Relaxed structures from a DFT study of interstitial H near the interface of SiO2 on Si(001) (model 3)

They can include metastable forms and reference structures, such as a clean host or a free molecule. Learned potentials proposed many of the starting structures, and made any amorphous part.

A periodic cell (H13O138Si266, charge +1), relaxed in HSE06:
417
Lattice="10.8886 10.8886 0 -10.8886 10.8886 0 0.5359 0.1607 30.0152" pbc="T T T"
O -8.072 8.191 0.164
O 2.823 8.191 0.171
O -2.558 2.706 0.268
O -2.573 13.596 0.272
Si 1.669 7.101 0.626
Si -6.954 9.311 0.64
Si 3.942 9.312 0.648
Si 4.408 15.003 0.642
Si 1.663 17.988 0.618
Si -9.59 12.156 0.726
Si 1.295 12.174 0.733
Si -6.48 15.005 0.653
Si -1.44 3.772 0.846
Si -3.425 7.374 0.796
Si -1.739 9.103 0.764
Si -3.639 12.45 0.789
Si 7.259 12.455 0.792
Si -1.459 14.668 0.85
Si -3.426 18.267 0.804
Si -1.738 19.995 0.765
Si 2.836 5.422 1.872
Si 2.832 16.307 1.863
Si -2.554 5.513 1.99
Si -5.304 8.208 1.956
Si 0.096 8.208 1.985
Si 5.585 8.211 1.968
Si -8.057 10.908 1.992
Si 2.833 10.917 1.988
Si -2.565 16.404 2
Si 0.095 19.094 1.984
Si -2.582 10.845 2.112
Si 8.31 10.847 2.115
Si -5.218 13.647 2.07
Si 5.678 13.658 2.065
Si 0.066 2.615 2.18
Si 0.057 13.516 2.183
Si 1.501 4.086 3.33
Si -6.66 6.766 3.274
Si 4.23 6.768 3.283
Si -6.662 12.266 3.342
Si 4.232 12.274 3.337
Si 1.498 14.98 3.33
Si -3.904 4.163 3.408
Si -1.164 6.788 3.389
Si -9.432 9.561 3.363
Si -4.043 9.566 3.417
Si 1.46 9.567 3.36
Si 6.849 9.57 3.423
Si -3.914 15.048 3.411
Si -1.167 17.677 3.392
Si -1.249 12.162 3.522
Si 9.645 12.16 3.526
Si -8.031 8.15 4.649
Si 0.173 5.43 4.745
Si -5.325 5.471 4.731
Si -2.604 8.166 4.696
Si 2.856 8.155 4.652
Si -8.028 13.624 4.705
Si 2.861 13.627 4.701
Si 0.171 16.321 4.747
Si -5.328 16.358 4.738
Si -2.603 19.056 4.701
Si -2.591 2.738 4.764
Si 0.148 10.85 4.822
Si -5.352 10.928 4.774
Si 5.537 10.933 4.775
Si -2.595 13.625 4.764
Si 0.149 21.735 4.826
Si -1.202 4.075 6.1
Si -3.954 6.824 6.085
Si 1.525 6.812 6.072
Si -6.709 9.517 6.067
Si -1.255 9.496 6.112
Si 4.18 9.521 6.068
Si -9.382 12.263 6.098
Si -3.97 12.28 6.114
Si 1.507 12.265 6.094
Si 6.921 12.283 6.114
Si -6.676 14.982 6.084
Si -1.204 14.963 6.099
Si 4.215 14.984 6.079
Si -3.954 17.712 6.088
Si 1.526 17.7 6.074
Si -1.254 20.384 6.117
Si -2.586 5.441 7.428
Si 0.132 8.143 7.437
Si -5.326 8.185 7.439
Si 5.562 8.186 7.44
Si -8.046 10.882 7.444
Si 2.841 10.885 7.444
Si -2.586 16.328 7.43
Si 0.135 19.032 7.439
Si 0.141 2.715 7.469
Si 2.865 5.456 7.455
Si -2.601 10.896 7.454
Si 8.288 10.898 7.456
Si -5.322 13.634 7.458
Si 0.141 13.604 7.467
Si 5.567 13.638 7.457
Si 2.867 16.344 7.453
Si 1.506 4.08 8.807
Si -1.22 6.784 8.791
Si 4.221 6.82 8.821
Si -3.977 9.548 8.807
Si 1.472 9.522 8.795
Si 6.912 9.55 8.807
Si -1.236 12.247 8.826
Si 9.653 12.249 8.828
Si -6.686 12.259 8.782
Si 4.203 12.262 8.78
Si -3.942 14.981 8.807
Si 1.507 14.969 8.804
Si 6.947 14.984 8.807
Si -1.218 17.671 8.79
Si 4.223 17.709 8.821
Si 1.475 20.411 8.797
Si -2.602 8.149 10.115
Si -2.6 19.039 10.113
Si 0.136 5.424 10.155
Si 2.837 8.183 10.171
Si -5.343 10.929 10.154
Si 0.127 10.872 10.171
Si 5.546 10.932 10.152
Si -8.017 13.612 10.164
Si -2.601 13.617 10.188
Si 2.872 13.613 10.164
Si 8.288 13.62 10.189
Si -5.292 16.341 10.168
Si 0.139 16.313 10.154
Si 5.599 16.343 10.17
Si 2.84 19.072 10.172
Si 0.13 21.763 10.171
Si -1.216 4.088 11.538
Si -3.928 6.813 11.526
Si 1.498 6.772 11.513
Si -1.266 9.492 11.483
Si 9.625 9.493 11.481
Si -6.702 9.586 11.516
Si 4.184 9.588 11.511
Si -9.372 12.238 11.507
Si 1.515 12.238 11.503
Si -4.013 12.284 11.541
Si 6.875 12.288 11.54
Si -6.644 14.973 11.524
Si -1.214 14.974 11.533
Si 4.245 14.975 11.524
Si -3.927 17.7 11.519
Si 1.502 17.659 11.513
Si 0.168 2.704 12.846
Si 0.067 8.088 12.825
Si -5.317 8.217 12.808
Si 5.573 8.218 12.798
Si -2.676 10.836 12.801
Si 8.217 10.841 12.795
Si 0.167 13.59 12.843
Si 0.073 18.98 12.822
Si 2.905 5.443 12.88
Si -2.572 5.451 12.912
Si -8.042 10.922 12.94
Si 2.845 10.922 12.936
Si -2.571 16.338 12.904
Si 2.908 16.332 12.883
Si -5.333 13.659 12.978
Si 5.557 13.664 12.978
Si 1.427 9.44 14.118
Si -1.288 12.196 14.051
Si 9.602 12.197 14.052
Si 1.433 20.325 14.123
Si 1.56 4.046 14.213
Si 4.271 6.89 14.185
Si -4.009 9.521 14.243
Si 6.881 9.523 14.229
Si 1.56 14.931 14.207
Si 4.273 17.774 14.196
Si -1.233 6.79 14.318
Si -3.921 15.041 14.322
Si 6.962 15.047 14.33
Si -1.227 17.674 14.306
Si -6.694 12.294 14.373
Si 4.189 12.301 14.365
Si -0.012 10.751 15.38
Si 10.883 10.753 15.379
Si 2.807 8.171 15.507
Si -2.511 13.557 15.506
Si 8.379 13.56 15.504
Si 2.812 19.06 15.518
Si 0.211 5.385 15.567
Si 5.753 5.75 15.627
Si -5.134 5.754 15.646
Si -2.645 8.184 15.635
Si 8.259 8.194 15.614
Si 5.583 10.906 15.647
Si 0.214 16.272 15.558
Si -5.31 10.898 15.666
Si 3.034 2.967 15.751
Si 3.03 13.857 15.751
O 1.054 0.879 16.108
O 1.046 11.767 16.108
Si -0.787 3.647 16.757
Si -0.788 14.541 16.753
Si 4.207 4.629 16.853
Si 1.78 6.556 16.87
Si -6.882 9.626 16.884
Si 4.001 9.641 16.855
Si -1.503 9.751 16.888
Si 9.391 9.756 16.886
Si -3.625 12.041 16.902
Si 7.264 12.042 16.894
Si 4.203 15.515 16.859
Si 1.777 17.442 16.869
Si 0.813 2.016 17.233
O 2.327 2.61 17.245
Si 6.905 7.127 17.217
Si 0.807 12.904 17.235
O 2.322 13.494 17.243
Si -3.987 7.119 17.251
O 3.008 5.612 17.414
O -2.548 10.911 17.419
O 8.334 10.905 17.413
O 2.998 16.494 17.412
H -7.79 10.558 17.607
H 3.107 10.561 17.61
H -1.205 4.037 18.116
O -5.878 14.916 18.141
H -1.21 14.947 18.107
O 4.997 14.895 18.139
O 1.056 7.194 18.184
O -0.91 8.984 18.215
O -4.135 12.906 18.195
O 6.737 12.887 18.188
O 1.03 18.07 18.174
O -0.919 19.876 18.217
Si 5.381 8.541 18.33
Si -5.517 8.524 18.381
O 0.307 1.246 18.564
O 0.291 12.132 18.56
O -3.358 4.442 18.92
O -1.346 6.428 18.946
Si -0.291 7.665 18.928
Si -4.587 14.297 18.87
Si 6.288 14.28 18.871
O -3.351 15.359 18.942
Si -0.285 18.572 18.944
O -1.366 17.349 19.013
Si -2.922 6.007 19.127
Si -2.937 16.928 19.103
O -4.902 9.801 19.241
O 5.982 9.783 19.244
O -6.121 7.51 19.533
O 4.749 7.504 19.488
Si 0.037 1.231 20.145
Si 0.014 12.112 20.142
O 0.146 8.105 20.427
O -5.055 14.003 20.377
O 5.817 13.954 20.366
O 0.175 19.026 20.426
O -1.573 12.042 20.512
O 9.343 12.056 20.524
O 0.675 2.591 20.717
O -3.174 6.306 20.719
Si -5.242 10.377 20.717
Si 5.687 10.372 20.721
O 0.682 10.748 20.729
O -6.227 11.659 20.745
O 0.646 13.461 20.726
O -3.288 17.26 20.703
O -10.17 10.774 20.751
O 4.673 11.615 20.804
O 3.24 13.771 21.04
O -7.617 13.853 21.046
Si -6.327 7.655 21.136
Si 4.5 7.689 21.051
Si -6.162 13.198 21.22
Si 4.713 13.182 21.242
Si 0.029 9.412 21.369
O 7.07 10.84 21.365
O -3.863 10.87 21.375
O 1.606 15.812 21.417
Si 0.075 20.318 21.388
O 1.604 4.914 21.547
O 3.02 7.234 21.471
O -5.99 9.193 21.537
O 3.043 18.118 21.483
Si 1.796 3.283 21.623
O 4.991 9.128 21.551
O -1.547 9.68 21.637
Si -2.303 11.109 21.626
Si 8.621 11.118 21.639
Si 1.779 14.194 21.599
O 9.385 9.696 21.652
O 5.41 6.548 21.968
O -5.356 6.697 21.991
Si -3.87 6.104 22.172
Si -3.837 16.949 22.172
Si 2.339 16.933 22.322
Si 2.299 6.092 22.372
H 4.715 5.983 22.516
O -3.924 4.547 22.633
O -3.936 15.415 22.635
O 0.785 9.135 22.764
O -5.665 13.372 22.757
O 5.228 13.375 22.764
O 0.813 20.034 22.787
O 1.577 2.716 23.11
O 3.604 5.404 23.144
O -2.143 11.809 23.065
O 8.749 11.821 23.075
O 1.523 13.695 23.108
O 3.48 16.119 23.125
O -3.135 6.936 23.356
O 1.341 17.558 23.422
O -3.256 17.839 23.368
O 1.38 6.718 23.508
Si -4.681 14.323 23.609
Si 6.201 14.371 23.595
H 1.963 14.123 23.847
H 1.969 3.14 23.876
Si 0.648 18.917 23.939
Si 0.663 8.099 23.988
O -0.907 18.591 24.15
O -0.856 7.752 24.295
O -3.659 13.423 24.446
O 7.224 13.45 24.436
Si -2.778 12.059 24.516
Si 8.095 12.095 24.516
Si 3.944 5.111 24.736
Si -2.301 7.209 24.713
O -5.561 15.197 24.656
O 5.325 15.206 24.667
Si 3.921 15.988 24.661
Si -2.319 18.106 24.694
O -3.701 10.789 24.942
O 7.179 10.812 24.944
O 2.707 4.232 25.275
O 1.378 8.686 25.285
O 2.735 15.1 25.328
O 4.069 17.443 25.325
O 1.266 19.445 25.314
O 4.108 6.546 25.409
O -2.143 5.813 25.529
O -1.552 12.309 25.529
O 9.322 12.327 25.538
O -2.177 16.71 25.508
O 7.963 8.381 25.64
O -2.948 8.354 25.666
O -5.459 8.819 25.748
O 5.453 8.819 25.761
H -8.121 10.537 25.788
Si -4.016 9.543 25.943
Si 6.892 9.566 25.944
H 2.871 10.623 25.915
O 0.759 2.694 26.161
O 0.765 13.571 26.183
Si -6.356 7.642 26.43
Si 2.099 20.284 26.421
Si 4.564 7.671 26.496
Si 2.159 9.467 26.467
Si 2.024 3.58 26.614
Si 2.043 14.447 26.634
Si -0.731 2.234 26.659
Si -0.727 13.117 26.654
O -1.523 3.612 26.998
Si -1.912 5.19 27.007
O -7.671 8.37 27.03
O -1.538 14.496 26.959
Si -1.905 16.077 26.983
O 3.243 8.397 27.071
O -7.739 13.546 27.295
O 3.139 13.498 27.336
O -3.977 10.185 27.435
O 6.941 10.179 27.444
O 5.315 15.024 27.431
O -5.575 15.064 27.429
O -5.508 6.816 27.545
O 1.627 4.795 27.58
O 5.415 6.851 27.605
O 1.101 9.976 27.575
O 1.641 15.647 27.623
O 1.087 20.839 27.555
O -0.699 6.027 27.711
O -0.677 16.907 27.66
O -3.284 5.374 27.827
O 5.381 12.323 27.768
O -5.514 12.351 27.766
O -3.265 16.268 27.825
O -0.522 1.184 27.878
O -0.545 12.076 27.885
Si -6.307 13.732 28.022
Si 4.582 13.701 28.029
Si -4.839 16.34 28.139
Si 6.023 16.326 28.111
Si -4.743 11.123 28.512
Si 6.163 11.113 28.521
Si 0.582 5.528 28.575
Si 0.131 10.774 28.596
Si 11.026 10.759 28.585
Si 0.581 16.412 28.567
O -0.964 9.74 29.201
O 9.921 9.741 29.2
O 1.395 6.71 29.31
O -5.797 10.199 29.32
O 5.115 10.176 29.323
O 1.379 17.603 29.306
H -3.171 7.288 29.38
H -3.173 18.182 29.388
O -3.678 11.815 29.499
O 7.223 11.811 29.506
O 0.027 4.443 29.621
O -6.498 14.043 29.595
O 4.41 14.011 29.607
O -0.018 15.354 29.616
H 2.386 2.351 29.747
O -5.08 16.225 29.737
O 5.774 16.237 29.713
H 2.378 13.259 29.755
O -9.925 11.222 29.887
O 0.947 11.244 29.901

A periodic cell (H13O138Si266, net moment 1 μB), relaxed in HSE06:
417
Lattice="10.8886 10.8886 0 -10.8886 10.8886 0 0.5359 0.1607 30.0152" pbc="T T T"
O -8.064 8.186 0.178
O 2.821 8.186 0.181
O -2.565 2.703 0.279
O -2.565 13.591 0.277
Si 1.668 7.094 0.629
Si -6.945 9.307 0.648
Si -6.476 14.996 0.646
Si 4.413 14.997 0.638
Si 1.672 17.982 0.626
Si 3.939 9.308 0.653
Si -9.592 12.165 0.725
Si 1.295 12.163 0.728
Si -3.424 7.372 0.803
Si -1.735 9.1 0.768
Si -3.633 12.445 0.791
Si 7.256 12.448 0.798
Si -3.423 18.264 0.8
Si -1.733 19.992 0.762
Si -1.45 3.772 0.855
Si -1.45 14.659 0.858
Si 2.837 5.412 1.869
Si 2.838 16.299 1.867
Si -2.56 5.511 2
Si -5.302 8.204 1.967
Si 0.097 8.202 1.991
Si 5.587 8.205 1.966
Si -8.057 10.911 1.987
Si 2.829 10.911 1.993
Si -2.561 16.401 1.997
Si 0.098 19.091 1.986
Si -2.579 10.841 2.117
Si 8.312 10.841 2.117
Si -5.212 13.648 2.069
Si 5.676 13.653 2.07
Si 0.061 2.614 2.185
Si 0.059 13.501 2.188
Si 1.5 4.084 3.33
Si -6.658 6.76 3.28
Si 4.231 6.761 3.28
Si -6.66 12.267 3.339
Si 4.229 12.269 3.34
Si 1.5 14.972 3.33
Si -3.909 4.159 3.414
Si -1.166 6.785 3.395
Si -9.429 9.561 3.361
Si -4.04 9.564 3.424
Si 1.459 9.562 3.366
Si 6.85 9.565 3.423
Si -3.909 15.046 3.412
Si -1.165 17.674 3.391
Si -1.247 12.155 3.53
Si 9.643 12.156 3.529
Si -8.031 8.149 4.649
Si 0.173 5.427 4.747
Si -5.327 5.467 4.739
Si 2.858 8.149 4.652
Si -2.603 8.164 4.702
Si -8.027 13.622 4.704
Si 2.861 13.623 4.705
Si 0.173 16.316 4.745
Si -5.327 16.355 4.737
Si -2.603 19.053 4.701
Si -2.592 2.734 4.767
Si 0.148 10.844 4.829
Si -5.353 10.928 4.775
Si 5.537 10.929 4.774
Si -2.593 13.623 4.767
Si 0.15 21.733 4.827
Si -1.202 4.072 6.102
Si -3.955 6.821 6.09
Si 1.526 6.809 6.074
Si -6.71 9.516 6.067
Si -1.255 9.493 6.119
Si 4.18 9.517 6.068
Si -9.381 12.261 6.098
Si -3.97 12.279 6.115
Si 1.507 12.262 6.098
Si 6.92 12.279 6.116
Si -6.676 14.98 6.083
Si -1.202 14.962 6.101
Si 4.213 14.981 6.084
Si -3.954 17.71 6.088
Si 1.526 17.698 6.072
Si -1.254 20.382 6.117
Si -2.586 5.438 7.43
Si 0.134 8.14 7.439
Si -5.327 8.184 7.441
Si 5.562 8.184 7.441
Si -8.046 10.881 7.444
Si 2.842 10.882 7.445
Si -2.585 16.327 7.43
Si 0.134 19.029 7.438
Si 0.141 2.713 7.469
Si 2.866 5.454 7.455
Si -2.602 10.896 7.456
Si 8.288 10.896 7.456
Si -5.323 13.634 7.459
Si 0.141 13.603 7.469
Si 5.567 13.634 7.459
Si 2.865 16.343 7.455
Si 1.506 4.079 8.806
Si -1.22 6.782 8.792
Si 4.222 6.819 8.822
Si -3.978 9.548 8.808
Si 1.473 9.521 8.796
Si 6.912 9.548 8.808
Si -1.237 12.248 8.827
Si 9.652 12.247 8.828
Si -6.687 12.259 8.781
Si 4.202 12.26 8.781
Si -3.942 14.981 8.807
Si 1.506 14.969 8.806
Si 6.947 14.982 8.808
Si -1.219 17.671 8.791
Si 4.221 17.708 8.822
Si 1.473 20.41 8.796
Si -2.602 8.149 10.114
Si -2.6 19.038 10.114
Si 0.137 5.423 10.155
Si 2.838 8.182 10.171
Si -5.343 10.931 10.154
Si 0.128 10.873 10.171
Si 5.546 10.931 10.154
Si -8.017 13.611 10.164
Si -2.602 13.618 10.189
Si 2.872 13.613 10.164
Si 8.287 13.618 10.189
Si -5.291 16.342 10.169
Si 0.137 16.313 10.155
Si 5.597 16.342 10.169
Si 2.838 19.072 10.172
Si 0.128 21.761 10.171
Si -1.217 4.088 11.536
Si -3.929 6.813 11.523
Si 1.498 6.771 11.513
Si -1.267 9.493 11.481
Si 9.623 9.493 11.483
Si -6.704 9.588 11.513
Si 4.185 9.587 11.512
Si -9.374 12.238 11.505
Si 1.515 12.239 11.504
Si -4.014 12.286 11.541
Si 6.875 12.287 11.542
Si -6.644 14.973 11.523
Si -1.217 14.976 11.535
Si 4.245 14.974 11.525
Si -3.928 17.701 11.522
Si 1.499 17.661 11.513
Si 0.165 2.704 12.844
Si 0.066 8.09 12.821
Si -5.317 8.22 12.802
Si 5.572 8.219 12.801
Si -2.675 10.839 12.798
Si 8.214 10.839 12.799
Si 0.166 13.593 12.843
Si 0.07 18.98 12.824
Si 2.907 5.443 12.879
Si -2.573 5.451 12.909
Si -8.043 10.923 12.937
Si 2.846 10.923 12.935
Si -2.572 16.34 12.908
Si 2.907 16.334 12.881
Si -5.333 13.662 12.979
Si 5.556 13.663 12.98
Si -1.29 12.2 14.05
Si 1.428 9.439 14.114
Si 9.599 12.2 14.053
Si 1.431 20.328 14.121
Si 1.556 4.047 14.207
Si 4.275 6.886 14.185
Si -4.01 9.523 14.236
Si 6.878 9.523 14.236
Si 1.557 14.937 14.208
Si 4.274 17.778 14.19
Si -1.235 6.793 14.312
Si -3.926 15.047 14.326
Si 6.962 15.049 14.329
Si -1.232 17.68 14.312
Si -6.698 12.297 14.369
Si 4.192 12.297 14.367
Si -0.01 10.754 15.374
Si 10.878 10.754 15.378
Si 2.81 8.171 15.5
Si -2.513 13.56 15.504
Si 8.374 13.56 15.506
Si 2.814 19.063 15.511
Si 0.211 5.389 15.559
Si -5.13 5.764 15.639
Si 5.757 5.758 15.636
Si -2.645 8.189 15.628
Si 8.246 8.188 15.623
Si 0.212 16.277 15.562
Si 3.028 2.969 15.746
Si -5.312 10.899 15.658
Si 5.576 10.9 15.658
Si 3.031 13.859 15.744
O 1.047 0.878 16.11
O 1.051 11.769 16.1
Si -0.788 3.653 16.749
Si -0.786 14.539 16.75
Si 4.205 4.63 16.847
Si 4.207 15.52 16.845
Si 1.78 6.56 16.862
Si -6.884 9.631 16.878
Si 4 9.624 16.865
Si -1.501 9.756 16.88
Si 9.385 9.754 16.88
Si -3.629 12.042 16.897
Si 7.259 12.043 16.902
Si 1.781 17.449 16.867
Si 0.806 2.019 17.233
O 2.321 2.611 17.236
Si -3.988 7.132 17.25
Si 6.905 7.124 17.239
Si 0.81 12.905 17.228
O 2.325 13.498 17.234
O 3.002 5.61 17.399
O -2.549 10.912 17.406
O 8.338 10.91 17.407
O 3.002 16.497 17.402
H -7.796 10.567 17.589
H 3.092 10.555 17.588
H -1.199 4.05 18.107
O -5.886 14.898 18.122
H -1.2 14.931 18.108
O 5.008 14.897 18.115
O 1.053 7.206 18.165
O -0.908 8.993 18.203
O -4.15 12.893 18.188
O 6.746 12.896 18.195
O 1.052 18.092 18.172
O -0.912 19.875 18.202
Si -5.519 8.538 18.382
Si 5.371 8.53 18.36
O 0.282 1.262 18.56
O 0.291 12.138 18.553
O -3.343 4.46 18.886
O -1.342 6.446 18.943
Si -0.281 7.681 18.927
Si -4.594 14.292 18.863
Si 6.302 14.3 18.861
O -3.35 15.34 18.891
O -1.345 17.326 18.936
Si -0.287 18.563 18.927
Si -2.913 6.021 19.123
Si -2.916 16.902 19.117
O -4.905 9.815 19.235
O 5.972 9.822 19.202
O -6.123 7.521 19.529
O 4.783 7.506 19.511
Si 0.009 1.245 20.146
Si 0.025 12.134 20.141
O 0.161 8.133 20.413
O -5.066 14 20.363
O 5.832 14.026 20.364
O 0.143 19.015 20.418
O -1.559 12.072 20.519
O 9.312 12.072 20.521
O 0.651 2.594 20.721
O -3.175 6.303 20.714
Si -5.235 10.394 20.717
Si 5.629 10.412 20.675
O -10.213 10.769 20.724
O 0.696 10.775 20.729
O 4.657 11.696 20.712
O 0.668 13.492 20.697
O -3.177 17.189 20.707
O -6.225 11.665 20.75
O -7.645 13.826 21.018
O 3.253 13.858 21.027
Si -6.321 7.666 21.136
Si 4.563 7.671 21.111
Si -6.179 13.214 21.22
Si 4.716 13.235 21.213
O 7.018 10.882 21.328
O 1.596 4.945 21.442
Si 0.046 9.434 21.365
O -3.848 10.884 21.358
O 1.586 15.853 21.428
Si 0.024 20.319 21.364
O 3.051 7.232 21.46
O -5.964 9.198 21.538
O 4.86 9.226 21.477
O 3.046 18.145 21.486
Si 1.782 3.327 21.596
O -1.535 9.698 21.611
O 9.331 9.695 21.607
Si -2.292 11.125 21.622
Si 8.571 11.121 21.616
Si 1.781 14.235 21.586
O -5.359 6.69 21.979
O 5.55 6.744 21.984
Si -3.87 6.104 22.169
Si -3.867 16.997 22.164
Si 2.347 6.067 22.329
Si 2.33 16.969 22.33
O -3.918 4.55 22.639
O -3.946 15.442 22.622
O 5.229 13.386 22.743
O 0.782 9.163 22.766
O -5.677 13.388 22.75
O 0.76 20.057 22.766
O 1.547 2.802 23.1
O 3.497 5.26 23.129
O -2.135 11.802 23.071
O 8.709 11.792 23.068
O 1.528 13.709 23.087
O 3.468 16.146 23.131
H 6.427 9.091 23.346
O -3.108 17.799 23.35
O 1.372 6.712 23.433
O -3.147 6.942 23.353
O 1.345 17.605 23.431
Si -4.695 14.369 23.586
Si 6.2 14.37 23.59
H 1.978 3.235 23.842
H 1.96 14.134 23.832
Si 0.676 8.073 23.948
Si 0.671 18.974 23.955
O -0.851 7.737 24.261
O -0.851 18.654 24.305
O -3.67 13.44 24.414
O 7.214 13.445 24.436
Si -2.794 12.085 24.507
Si 8.092 12.091 24.519
Si 3.932 5.112 24.666
Si -2.29 7.213 24.698
O -5.562 15.199 24.671
O 5.316 15.203 24.659
Si 3.917 15.995 24.662
Si -2.287 18.097 24.711
O -3.707 10.808 24.95
O 7.189 10.827 25.008
O 2.738 4.23 25.328
O 4.095 6.558 25.346
O 1.366 8.648 25.27
O 2.731 15.105 25.327
O 4.075 17.441 25.344
O 1.394 19.552 25.258
O -2.148 5.82 25.527
O -1.57 12.334 25.53
O 9.343 12.345 25.508
O -2.138 16.703 25.536
O -2.927 8.367 25.649
O 7.935 8.349 25.66
O -5.44 8.813 25.75
O 5.429 8.835 25.799
Si -4 9.549 25.936
H -8.022 10.612 25.909
H 2.858 10.585 25.906
Si 6.886 9.547 25.963
O 0.775 2.689 26.182
O 0.767 13.564 26.185
Si -6.338 7.643 26.44
Si -8.726 9.442 26.444
Si 4.543 7.642 26.461
Si 2.146 9.425 26.45
Si -0.72 2.235 26.646
Si 2.049 3.57 26.631
Si 2.044 14.445 26.631
Si -0.729 13.116 26.656
O -1.518 3.61 26.99
Si -1.901 5.189 26.997
O -1.52 14.495 27.002
Si -1.899 16.075 27.007
O -7.642 8.379 27.056
O 3.221 8.355 27.066
O -7.74 13.513 27.332
O 3.148 13.502 27.331
O -3.956 10.167 27.441
O -5.551 15.02 27.441
O 5.333 15.017 27.432
O 6.946 10.152 27.474
O 1.643 4.765 27.625
O -5.49 6.812 27.553
O 5.391 6.812 27.573
O 1.09 9.944 27.564
O 1.641 15.641 27.626
O 1.098 20.835 27.558
O -0.683 6.021 27.699
O -0.681 16.906 27.709
O -3.266 5.371 27.835
O -5.508 12.319 27.771
O 5.388 12.315 27.769
O -3.265 16.265 27.841
O -0.542 12.058 27.876
O 10.352 12.061 27.864
Si -6.298 13.701 28.028
Si 4.592 13.696 28.023
Si -4.846 16.321 28.124
Si 6.041 16.32 28.112
Si -4.725 11.103 28.514
Si 6.163 11.102 28.524
Si 0.586 5.519 28.579
Si 0.136 10.757 28.583
Si 11.029 10.761 28.575
Si 0.591 16.401 28.583
O -0.961 9.735 29.208
O 9.932 9.739 29.202
O 1.386 6.71 29.321
O -5.774 10.177 29.329
O 5.104 10.184 29.336
O 1.396 17.593 29.316
H -3.172 7.285 29.388
H -3.174 18.179 29.386
O -3.667 11.802 29.505
O 7.216 11.806 29.517
O 0.009 4.454 29.636
O -6.476 14.01 29.608
O 4.415 14.007 29.604
O 0.016 15.34 29.643
O -5.095 16.225 29.728
O 5.786 16.228 29.716
H 2.384 2.376 29.763
H 2.384 13.259 29.763
O -9.925 11.238 29.876
O 0.961 11.233 29.884
